Relaxed structures from a DFT study of SiF adsorbed on Si-terminated C54-TiSi2(111) precovered with 8.8 Si per nm²

They can include metastable forms and reference structures, such as a clean host or a free molecule. Learned potentials proposed many of the starting structures, and made any amorphous part.

A slab (FSi61Ti24), relaxed in rev-vdW-DF2 with the first 30 atoms held:
86
Lattice="11.8869 0 0 -3.2621 11.4608 0 0 0 25" pbc="T T F"
Si 0.07 2.651 6
Si 6.014 2.651 6
Si 2.945 6.471 6
Si 8.889 6.471 6
Si -0.123 10.292 6
Si 5.82 10.292 6
Si 3.042 1.896 6.934
Si 8.986 1.896 6.934
Si -0.026 5.716 6.934
Si 5.917 5.716 6.934
Si 2.849 9.536 6.934
Si 8.792 9.536 6.934
Ti 5.072 0.384 7.256
Ti 11.016 0.384 7.256
Ti 2.004 4.204 7.256
Ti 7.947 4.204 7.256
Ti -1.065 8.024 7.256
Ti 4.879 8.024 7.256
Ti -0.968 3.448 8.19
Ti 4.975 3.448 8.19
Ti 1.907 7.269 8.19
Ti 7.85 7.269 8.19
Ti -1.162 11.089 8.19
Ti 4.782 11.089 8.19
Si 1.062 1.936 8.512
Si 7.005 1.936 8.512
Si 3.937 5.757 8.512
Si 9.88 5.757 8.512
Si 0.868 9.577 8.512
Si 6.812 9.577 8.512
Si 4.017 1.192 9.434
Si 9.943 1.188 9.439
Si 0.946 5.007 9.421
Si 6.881 5.009 9.417
Si -2.122 8.828 9.419
Si 3.819 8.826 9.422
Si 2.911 3.442 9.695
Si 8.842 3.453 9.69
Si -0.162 7.265 9.693
Si 5.789 7.265 9.69
Si 2.716 11.093 9.705
Si 8.658 11.089 9.716
Si -0.001 2.668 10.682
Si 5.897 2.66 10.665
Si 2.831 6.475 10.665
Si 8.784 6.475 10.677
Si -0.227 10.295 10.689
Si 5.727 10.285 10.675
Ti 2.021 1.142 10.988
Ti -1.041 4.982 10.998
Ti 4.896 4.984 10.989
Ti 1.822 8.794 10.98
Ti 7.782 8.792 10.983
Ti 7.961 1.157 11.068
Ti 1.866 4.224 11.922
Ti 7.816 4.208 11.949
Ti -1.201 8.028 11.927
Ti 4.737 7.997 11.912
Ti 4.946 0.394 11.961
Ti 10.885 0.382 11.969
Si 9.9 2.733 12.091
Si 3.724 10.324 12.135
Si 3.908 2.752 12.178
Si 0.856 6.578 12.152
Si 6.805 6.561 12.167
Si -2.204 10.377 12.18
Si 1.182 2.013 13.241
Si 6.867 2.055 13.237
Si 3.804 5.723 13.181
Si 9.76 5.748 13.175
Si 0.766 9.515 13.198
Si 6.731 9.45 13.205
Si 8.726 0.104 13.442
Si 2.666 8.057 13.547
Si 2.879 0.373 13.565
Si -0.184 4.329 13.554
Si 5.722 4.309 13.559
Si 8.653 8.057 13.574
Si 10.889 2.158 14.253
Si 1.72 5.806 14.347
Si 4.741 2.033 14.369
Si 7.672 5.811 14.361
Si 4.636 9.425 14.373
Si -1.318 9.595 14.371
Si 8.619 1.958 14.921
F 8.273 1.829 16.492

A slab (FSi61Ti24), relaxed in rev-vdW-DF2 with the first 30 atoms held:
86
Lattice="11.8869 0 0 -3.2621 11.4608 0 0 0 25" pbc="T T F"
Si 0.07 2.651 6
Si 6.014 2.651 6
Si 2.945 6.471 6
Si 8.889 6.471 6
Si -0.123 10.292 6
Si 5.82 10.292 6
Si 3.042 1.896 6.934
Si 8.986 1.896 6.934
Si -0.026 5.716 6.934
Si 5.917 5.716 6.934
Si 2.849 9.536 6.934
Si 8.792 9.536 6.934
Ti 5.072 0.384 7.256
Ti 11.016 0.384 7.256
Ti 2.004 4.204 7.256
Ti 7.947 4.204 7.256
Ti -1.065 8.024 7.256
Ti 4.879 8.024 7.256
Ti -0.968 3.448 8.19
Ti 4.975 3.448 8.19
Ti 1.907 7.269 8.19
Ti 7.85 7.269 8.19
Ti -1.162 11.089 8.19
Ti 4.782 11.089 8.19
Si 1.062 1.936 8.512
Si 7.005 1.936 8.512
Si 3.937 5.757 8.512
Si 9.88 5.757 8.512
Si 0.868 9.577 8.512
Si 6.812 9.577 8.512
Si 4.013 1.189 9.421
Si 9.958 1.188 9.422
Si 0.944 5.008 9.418
Si 6.875 5.011 9.43
Si -2.126 8.823 9.423
Si 3.824 8.821 9.422
Si 8.841 3.442 9.714
Si 2.913 3.461 9.696
Si -0.159 7.256 9.682
Si 5.793 7.267 9.714
Si 2.72 11.076 9.69
Si 8.663 11.081 9.699
Si 5.923 2.65 10.685
Si -0.031 2.663 10.667
Si 2.836 6.473 10.667
Si 8.776 6.469 10.714
Si -0.236 10.301 10.657
Si 5.717 10.292 10.679
Ti 2.018 1.166 10.981
Ti 7.976 1.15 10.989
Ti -1.051 4.973 10.976
Ti 4.904 4.972 11.039
Ti 1.828 8.795 10.979
Ti 7.776 8.792 11.015
Ti 4.924 0.358 11.902
Ti 10.885 0.393 11.925
Ti 1.857 4.216 11.928
Ti 4.739 8.02 11.939
Ti -1.172 8.083 11.884
Ti 7.792 4.18 12.012
Si 3.938 2.699 12.113
Si 9.886 2.744 12.159
Si 6.792 6.537 12.243
Si 0.831 6.573 12.162
Si -2.203 10.412 12.163
Si 3.726 10.368 12.167
Si 6.928 1.742 13.212
Si 0.966 1.903 13.19
Si 3.709 5.83 13.188
Si 9.985 5.931 13.19
Si 6.672 9.528 13.179
Si 0.77 9.572 13.164
Si 2.865 0.433 13.522
Si -0.228 4.219 13.519
Si 8.864 0.387 13.562
Si 5.288 4.174 13.628
Si 2.662 8.108 13.579
Si 8.749 8.311 13.56
Si 1.626 5.811 14.346
Si 4.79 1.806 14.351
Si 10.784 1.959 14.371
Si 7.933 6.099 14.365
Si 4.599 9.61 14.369
Si -1.258 9.685 14.4
Si 7.421 3.844 14.561
F 7.632 3.214 16.031

A slab (FSi61Ti24), relaxed in rev-vdW-DF2 with the first 30 atoms held:
86
Lattice="11.8869 0 0 -3.2621 11.4608 0 0 0 25" pbc="T T F"
Si 0.07 2.651 6
Si 6.014 2.651 6
Si 2.945 6.471 6
Si 8.889 6.471 6
Si -0.123 10.292 6
Si 5.82 10.292 6
Si 3.042 1.896 6.934
Si 8.986 1.896 6.934
Si -0.026 5.716 6.934
Si 5.917 5.716 6.934
Si 2.849 9.536 6.934
Si 8.792 9.536 6.934
Ti 5.072 0.384 7.256
Ti 11.016 0.384 7.256
Ti 2.004 4.204 7.256
Ti 7.947 4.204 7.256
Ti -1.065 8.024 7.256
Ti 4.879 8.024 7.256
Ti -0.968 3.448 8.19
Ti 4.975 3.448 8.19
Ti 1.907 7.269 8.19
Ti 7.85 7.269 8.19
Ti -1.162 11.089 8.19
Ti 4.782 11.089 8.19
Si 1.062 1.936 8.512
Si 7.005 1.936 8.512
Si 3.937 5.757 8.512
Si 9.88 5.757 8.512
Si 0.868 9.577 8.512
Si 6.812 9.577 8.512
Si 4.001 1.191 9.424
Si 9.953 1.197 9.428
Si 0.938 5.004 9.419
Si 6.893 5.003 9.425
Si -2.121 8.831 9.433
Si 3.806 8.822 9.421
Si 8.859 3.448 9.701
Si 2.906 3.453 9.699
Si -0.164 7.26 9.697
Si 5.792 7.262 9.7
Si 2.696 11.102 9.703
Si 8.672 11.086 9.698
Si -0.033 2.665 10.665
Si 5.908 2.663 10.652
Si 2.83 6.46 10.669
Si 8.785 6.485 10.677
Si -0.226 10.305 10.694
Si 5.768 10.316 10.652
Ti 2.011 1.157 10.996
Ti 7.962 1.152 11.037
Ti -1.05 4.984 10.982
Ti 4.902 4.978 10.992
Ti 1.811 8.778 10.978
Ti 7.775 8.805 11.009
Ti 10.9 0.404 11.908
Ti 1.856 4.185 11.935
Ti 7.833 4.234 11.933
Ti -1.205 8.032 11.934
Ti 4.74 8.007 11.934
Si 3.736 10.289 12.022
Ti 4.998 0.362 12.05
Si 3.923 2.724 12.146
Si 9.893 2.773 12.171
Si 0.841 6.535 12.157
Si 6.824 6.579 12.171
Si -2.205 10.393 12.194
Si 6.794 2.079 13.115
Si 0.955 1.9 13.214
Si 3.793 5.695 13.151
Si 9.796 5.749 13.198
Si 0.788 9.54 13.216
Si 6.771 9.655 13.223
Si 8.898 0.554 13.491
Si 2.61 7.969 13.491
Si 2.843 0.419 13.568
Si -0.212 4.266 13.555
Si 5.78 4.375 13.578
Si 8.61 8.093 13.562
Si 4.665 9.233 14.306
Si 10.755 2.025 14.38
Si 4.616 2.195 14.406
Si 1.741 5.77 14.367
Si 7.714 5.827 14.372
Si -1.312 9.606 14.369
Si 3.412 11.329 14.356
F 2.927 11.421 15.904

A slab (FSi61Ti24), relaxed in rev-vdW-DF2 with the first 30 atoms held:
86
Lattice="11.8869 0 0 -3.2621 11.4608 0 0 0 25" pbc="T T F"
Si 0.07 2.651 6
Si 6.014 2.651 6
Si 2.945 6.471 6
Si 8.889 6.471 6
Si -0.123 10.292 6
Si 5.82 10.292 6
Si 3.042 1.896 6.934
Si 8.986 1.896 6.934
Si -0.026 5.716 6.934
Si 5.917 5.716 6.934
Si 2.849 9.536 6.934
Si 8.792 9.536 6.934
Ti 5.072 0.384 7.256
Ti 11.016 0.384 7.256
Ti 2.004 4.204 7.256
Ti 7.947 4.204 7.256
Ti -1.065 8.024 7.256
Ti 4.879 8.024 7.256
Ti -0.968 3.448 8.19
Ti 4.975 3.448 8.19
Ti 1.907 7.269 8.19
Ti 7.85 7.269 8.19
Ti -1.162 11.089 8.19
Ti 4.782 11.089 8.19
Si 1.062 1.936 8.512
Si 7.005 1.936 8.512
Si 3.937 5.757 8.512
Si 9.88 5.757 8.512
Si 0.868 9.577 8.512
Si 6.812 9.577 8.512
Si 4.01 1.188 9.429
Si 9.951 1.191 9.425
Si 0.948 5.016 9.423
Si 6.872 5.008 9.423
Si -2.127 8.816 9.423
Si 3.817 8.824 9.422
Si 2.921 3.447 9.691
Si 8.834 3.459 9.701
Si -0.157 7.265 9.699
Si 5.79 7.27 9.707
Si 2.71 11.08 9.693
Si 8.662 11.08 9.71
Si 0.037 2.688 10.644
Si 5.891 2.659 10.666
Si 2.841 6.487 10.674
Si 8.778 6.468 10.686
Si -0.239 10.285 10.676
Si 5.724 10.29 10.681
Ti 2.021 1.146 10.998
Ti 7.956 1.149 10.984
Ti -1.045 4.977 11.011
Ti 4.888 4.978 10.999
Ti 1.82 8.798 10.98
Ti 7.778 8.791 10.995
Ti 4.904 0.368 11.927
Ti 1.9 4.24 11.905
Ti -1.196 8.027 11.929
Ti 4.742 8.021 11.936
Ti 10.899 0.388 11.959
Si 9.919 2.718 12.026
Ti 7.839 4.159 12.048
Si 3.71 10.349 12.135
Si 3.916 2.738 12.187
Si 6.802 6.541 12.194
Si 0.861 6.577 12.181
Si -2.193 10.373 12.173
Si 6.81 1.892 13.121
Si 1.151 2.07 13.219
Si 3.811 5.751 13.197
Si 9.767 5.761 13.203
Si 0.765 9.534 13.197
Si 6.717 9.484 13.196
Si 8.747 0.302 13.412
Si -0.14 4.294 13.52
Si 2.854 0.403 13.569
Si 5.673 4.284 13.588
Si 2.67 8.085 13.558
Si 8.661 8.098 13.565
Si 10.86 1.832 14.245
Si 4.775 1.987 14.38
Si 8.673 2.828 14.367
Si 1.728 5.811 14.368
Si 7.641 5.872 14.416
Si -1.314 9.61 14.377
Si 4.631 9.613 14.374
F 8.324 3.192 15.905

A slab (FSi61Ti24), relaxed in rev-vdW-DF2 with the first 30 atoms held:
86
Lattice="11.8869 0 0 -3.2621 11.4608 0 0 0 25" pbc="T T F"
Si 0.07 2.651 6
Si 6.014 2.651 6
Si 2.945 6.471 6
Si 8.889 6.471 6
Si -0.123 10.292 6
Si 5.82 10.292 6
Si 3.042 1.896 6.934
Si 8.986 1.896 6.934
Si -0.026 5.716 6.934
Si 5.917 5.716 6.934
Si 2.849 9.536 6.934
Si 8.792 9.536 6.934
Ti 5.072 0.384 7.256
Ti 11.016 0.384 7.256
Ti 2.004 4.204 7.256
Ti 7.947 4.204 7.256
Ti -1.065 8.024 7.256
Ti 4.879 8.024 7.256
Ti -0.968 3.448 8.19
Ti 4.975 3.448 8.19
Ti 1.907 7.269 8.19
Ti 7.85 7.269 8.19
Ti -1.162 11.089 8.19
Ti 4.782 11.089 8.19
Si 1.062 1.936 8.512
Si 7.005 1.936 8.512
Si 3.937 5.757 8.512
Si 9.88 5.757 8.512
Si 0.868 9.577 8.512
Si 6.812 9.577 8.512
Si 4.011 1.183 9.422
Si 9.954 1.176 9.423
Si 0.942 5.009 9.429
Si 6.883 5.011 9.424
Si -2.12 8.836 9.423
Si 3.804 8.829 9.423
Si 2.903 3.439 9.693
Si 8.855 3.44 9.71
Si -0.148 7.267 9.691
Si 5.765 7.279 9.701
Si 2.721 11.089 9.707
Si 8.661 11.085 9.699
Si 8.856 6.508 10.645
Si -0.045 2.644 10.676
Si 5.919 2.65 10.681
Si 2.823 6.479 10.666
Si -0.228 10.307 10.674
Si 5.71 10.289 10.686
Ti 2.014 1.158 10.98
Ti 7.971 1.15 10.995
Ti -1.048 4.966 10.998
Ti 4.888 4.969 10.984
Ti 1.82 8.798 11
Ti 7.773 8.797 11.01
Ti 4.936 0.381 11.935
Ti 10.884 0.387 11.93
Ti 1.836 4.189 11.927
Ti -1.169 8.06 11.906
Ti 7.829 4.209 11.96
Si 6.852 6.539 12.028
Ti 4.77 7.98 12.047
Si 3.904 2.709 12.135
Si 9.887 2.733 12.174
Si 0.847 6.559 12.187
Si -2.208 10.397 12.18
Si 3.734 10.362 12.194
Si 3.741 5.714 13.121
Si 6.911 1.845 13.197
Si 0.958 1.893 13.196
Si 9.973 5.89 13.22
Si 0.742 9.571 13.198
Si 6.699 9.583 13.203
Si 5.677 4.122 13.413
Si 8.676 8.112 13.519
Si 2.864 0.444 13.559
Si 8.853 0.458 13.566
Si -0.214 4.222 13.568
Si 2.606 8.105 13.589
Si 7.793 5.655 14.244
Si 4.824 1.972 14.373
Si 10.767 1.968 14.377
Si 1.707 5.807 14.38
Si 5.604 6.644 14.37
Si -1.342 9.63 14.366
Si 4.574 9.694 14.416
F 5.251 7.008 15.907
